Computed properties of Pt10ZnHgAl4 (Immm)

This crystal was modelled from Ni5ZnAl2 (Cmmm; itself a constructed crystal) by replacing Ni by Pt, then replacing 50% of the Zn by Hg in an ordered pattern.

We optimised the atoms and lattice with plane-wave r2SCAN in VASP, keeping the symmetry. For comparison we relaxed it with the machine-learned potential PET-OMAD-S.

Computing times, on virtual CPUs of a shared Intel Xeon server
Method | k-points | One run
r2SCAN (VASP) | 6×6×6 | not given
r2SCAN (GPAW) | 6×6×6 | 8.6 min on 8 CPUs
MS1 (VASP) | 6×6×6 | not given
PET-OMAD-S | n/a | under 1 s on 1 CPU
One run is the wall time to compute the 16-atom cell from scratch, at fixed geometry with those k-points, plus any analysis of its bands, orbitals and charges, which differs between methods.

The density of states is a broadened average over interpolated bands, and can be 20% or more from the value at the Fermi level itself.

Orthorhombic, Immm (No. 71), with a = 7.536 Å, b = 7.965 Å, c = 7.993 Å
Al 8l (0, 0.247, 0.223)
Pt 2a (0, 0, 0), 2d (0, 1/2, 0), 8m (0.241, 0, 0.254), 8n (0.264, 0.254, 0)
Hg 2b (1/2, 0, 0)
Zn 2c (0, 0, 1/2)

Property | r2SCAN | PET-OMAD-S
Formation energy (eV/atom) | −0.715 | −0.691
Volume per atom (Å³) | 14.99 | 14.73
Bulk modulus (GPa) | n/a | 208
Density of states within 0.4 eV of E_F (states/eV per atom) | 0.20 | n/a

It has no band gap in r2SCAN, and the states at the Fermi level are mainly Pt d.

At 0 K, PET-OMAD-S finds no imaginary vibration at the zone centre. Its r2SCAN energy of mixing from Pt5ZnAl2 and Pt5HgAl2 in the Cmmm structure is +9 meV/atom.